Relaxed point defects in Pb2HgCrO6 (P-1)

Each is one defect in a periodic cell, named by the atoms that it adds and removes. Nearby atoms may have rearranged, and its site needn't be the most stable one. Unless it was free, the lattice is the bulk crystal's, which may come from another functional.

F in place of one O atom (Cr6FHg6O35Pb12, charge +1), loosely relaxed in r2SCAN+rVV10:
60
Lattice="6.7737 0.3647 -7.606 3.5551 6.2677 7.5794 2.3186 -7.0313 7.596" pbc="T T T"
O 7.278 -0.528 -4.839
Pb 7.063 1.793 -4.75
Pb 6.058 -1.558 -3.009
O 5.941 0.874 -2.85
F 8.558 1.979 -2.841
O 3.977 -0.894 -1.768
Cr 9.097 -1.646 -1.167
O 7.767 -0.659 -0.976
Pb 7.056 1.645 -0.927
O 6.115 -4.217 -0.263
O 9.531 -2.36 0.241
O 3.103 -2.346 0.287
O 6.897 4.157 0.266
O 5.174 0.723 0.852
Pb 9.495 4.897 0.946
O 7.757 -5.999 1.027
Pb 5.685 -1.672 1.041
Cr 10.227 1.65 1.03
Cr 3.837 1.704 1.119
Cr 6.459 -4.95 1.159
O 8.917 0.863 1.622
O 2.548 0.861 1.682
O 10.641 2.861 2.057
O 4.25 2.852 2.218
O 6.89 -3.803 2.254
Hg 6.302 5.151 2.744
Hg 2.448 -1.495 2.779
Hg 8.931 -1.502 2.807
O 7.002 -0.867 2.846
O 8.231 4.587 2.784
O 4.4 -1.97 2.854
Pb 6.89 1.527 3.01
Pb 5.768 -1.885 4.646
O 4.393 -4.961 4.729
Hg 6.322 -5.524 4.769
Hg 10.219 1.11 4.799
O 8.302 1.695 4.77
O 5.741 0.505 4.851
Hg 3.853 1.228 5.012
O 8.416 -3.251 5.362
O 1.935 -3.201 5.372
O 5.778 3.378 5.417
O 10.189 -1.304 5.942
O 3.611 -1.162 5.859
Cr 6.226 4.594 6.435
Cr 8.845 -2.1 6.458
Pb 3.138 -5.289 6.56
Pb 7.083 1.334 6.63
O 4.936 5.633 6.593
O 7.574 -1.052 6.654
O 3.021 1.962 7.184
O 5.715 -4.572 7.328
O 4.756 0.274 8.488
Pb 5.353 -2.083 8.602
O 8.665 0.54 9.254
O 4.093 -2.404 10.44
O 6.698 -1.23 10.375
Pb 6.547 1.14 10.536
Pb 5.514 -2.232 12.198
O 5.369 0.114 12.373

F in place of one O atom (Cr6FHg6O35Pb12, charge -1), loosely relaxed in r2SCAN+rVV10:
60
Lattice="6.7737 0.3647 -7.606 3.5551 6.2677 7.5794 2.3186 -7.0313 7.596" pbc="T T T"
O 7.328 -0.567 -4.837
Pb 7.442 1.841 -4.557
Pb 6.133 -1.476 -2.979
O 6.125 0.942 -2.78
F 8.18 3.092 -2.503
O 4 -0.833 -1.743
O 7.872 -0.675 -0.967
Pb 7.299 1.728 -0.843
O 6.224 -4.207 -0.239
O 3.073 -2.389 0.217
O 6.88 4.147 0.248
O 9.325 -2.585 0.33
O 5.233 0.711 0.764
Cr 3.856 1.646 0.937
O 7.91 -5.936 1.041
Pb 5.717 -1.723 1.004
Pb 9.548 4.953 0.999
Cr 10.259 1.646 1.076
Cr 6.581 -4.934 1.182
O 2.546 0.725 1.283
O 8.905 0.891 1.618
O 10.644 2.878 2.102
O 4.105 2.726 2.152
O 6.947 -3.759 2.272
Hg 2.486 -1.589 2.735
O 4.428 -2.133 2.792
Hg 8.901 -1.494 2.789
O 6.97 -0.871 2.79
O 8.278 4.721 2.826
Hg 6.314 5.143 2.763
Pb 6.744 1.485 3.101
Hg 3.303 0.796 4.468
Hg 6.475 -5.496 4.746
O 4.483 -5.147 4.682
Pb 5.737 -1.822 4.658
O 5.668 0.464 4.846
Hg 10.191 1.152 4.806
O 8.253 1.686 4.796
O 2.06 -3.18 5.32
O 5.854 3.415 5.306
O 8.056 -3.089 5.419
O 9.972 -1.224 5.87
O 3.778 -1.327 6.243
Cr 6.239 4.601 6.377
Pb 3.188 -5.36 6.517
Cr 2.368 -2.111 6.54
Cr 8.695 -2.049 6.506
O 4.908 5.578 6.544
Pb 6.841 1.315 6.557
O 7.452 -1.015 6.885
O 5.84 -4.526 7.174
O 3.132 1.924 7.219
Pb 5.357 -2.105 8.603
O 4.79 0.248 8.616
O 8.809 0.51 9.285
O 4.062 -2.381 10.434
O 6.696 -1.299 10.358
Pb 6.614 1.069 10.518
Pb 5.396 -2.314 12.25
O 5.341 0.134 12.362

F in place of one O atom (Cr6FHg6O35Pb12, atomic moments summing to 0.9 μB), loosely relaxed in r2SCAN+rVV10:
60
Lattice="6.7737 0.3647 -7.606 3.5551 6.2677 7.5794 2.3186 -7.0313 7.596" pbc="T T T"
O 7.292 -0.495 -4.795
Pb 7.116 1.824 -4.665
Pb 6.05 -1.569 -3.015
O 5.912 0.868 -2.837
F 8.57 1.76 -2.836
O 3.994 -0.881 -1.722
Cr 9.081 -1.673 -1.19
O 7.759 -0.687 -0.969
Pb 7.125 1.643 -0.962
O 6.146 -4.241 -0.306
O 9.63 2.422 -0.335
O 9.559 -2.365 0.219
O 3.067 -2.387 0.269
O 6.94 4.201 0.254
O 5.115 0.704 0.882
O 7.766 -5.999 1.034
Pb 5.655 -1.681 1.024
Pb 9.559 4.881 0.973
Cr 6.478 -4.952 1.136
Cr 3.801 1.718 1.118
Cr 10.162 1.668 1.166
O 8.844 0.802 1.689
O 2.52 0.902 1.741
O 4.252 2.916 2.141
O 6.88 -3.785 2.219
O 10.658 2.897 2.192
Hg 6.304 5.166 2.715
O 4.383 -2.045 2.834
Hg 2.455 -1.482 2.805
Hg 8.905 -1.518 2.769
O 6.963 -0.892 2.819
O 8.23 4.6 2.783
Pb 6.837 1.527 2.978
Pb 5.754 -1.872 4.623
O 4.373 -4.969 4.707
Hg 10.224 1.123 4.719
O 8.311 1.731 4.711
Hg 6.302 -5.522 4.766
O 5.727 0.481 4.81
O 8.512 -3.271 5.347
O 1.888 -3.241 5.375
O 5.801 3.419 5.358
Hg 4.051 1.303 5.684
O 3.578 -1.202 5.784
O 10.245 -1.288 5.915
Cr 8.909 -2.094 6.428
Cr 6.226 4.595 6.427
Pb 3.116 -5.297 6.529
O 7.624 -1.052 6.587
Pb 7.173 1.303 6.59
O 4.938 5.633 6.59
O 5.649 -4.625 7.297
O 4.765 0.327 8.473
Pb 5.318 -1.998 8.552
O 8.669 0.543 9.211
O 6.698 -1.217 10.329
O 4.079 -2.403 10.4
Pb 6.532 1.164 10.478
Pb 5.521 -2.245 12.138
O 5.368 0.106 12.31

Bi in place of one Pb atom (BiCr6Hg6O36Pb11, charge +1), loosely relaxed in r2SCAN+rVV10:
60
Lattice="6.7737 0.3647 -7.606 3.5551 6.2677 7.5794 2.3186 -7.0313 7.596" pbc="T T T"
O 7.327 -0.464 -4.799
Bi 7.176 1.701 -4.572
Pb 6.032 -1.601 -2.982
O 5.939 0.877 -2.9
O 8.516 1.877 -2.906
O 4.033 -0.886 -1.693
O 7.812 -0.686 -1.019
Pb 7.262 1.663 -0.99
O 6.148 -4.241 -0.243
O 9.477 -2.45 0.248
O 3.072 -2.405 0.275
O 6.94 4.182 0.256
Pb 9.476 4.916 0.942
Pb 5.684 -1.695 1.026
O 5.009 0.65 1.031
O 7.814 -5.978 1.09
Cr 10.229 1.698 1.071
Cr 6.502 -4.943 1.192
Cr 3.743 1.709 1.17
O 8.906 0.907 1.634
O 2.365 0.959 1.73
O 10.643 2.901 2.118
O 4.185 2.882 2.226
O 6.904 -3.77 2.272
Hg 6.298 5.154 2.73
O 4.406 -2.075 2.842
Hg 2.485 -1.502 2.773
Hg 8.923 -1.497 2.77
O 6.996 -0.854 2.812
O 8.238 4.615 2.796
Pb 6.844 1.523 2.996
Pb 5.803 -1.909 4.628
O 4.383 -5 4.742
Hg 6.312 -5.536 4.773
O 5.661 0.486 4.823
Hg 3.724 1.077 4.8
Hg 10.193 1.09 4.778
O 8.276 1.694 4.757
O 8.494 -3.269 5.337
O 1.934 -3.249 5.345
O 5.848 3.396 5.359
O 3.68 -1.287 5.913
O 10.231 -1.299 5.936
Cr 2.336 -2.082 6.434
Cr 8.886 -2.103 6.433
Cr 6.25 4.579 6.427
Pb 3.096 -5.338 6.55
O 7.6 -1.068 6.593
Pb 7.01 1.314 6.586
O 4.953 5.603 6.576
O 3.036 2.025 7.239
O 5.712 -4.616 7.334
O 4.747 0.305 8.529
Pb 5.32 -2.064 8.57
O 8.716 0.535 9.294
O 6.688 -1.238 10.331
O 4.068 -2.461 10.41
Pb 6.556 1.141 10.527
Pb 5.517 -2.268 12.158
O 5.347 0.096 12.336
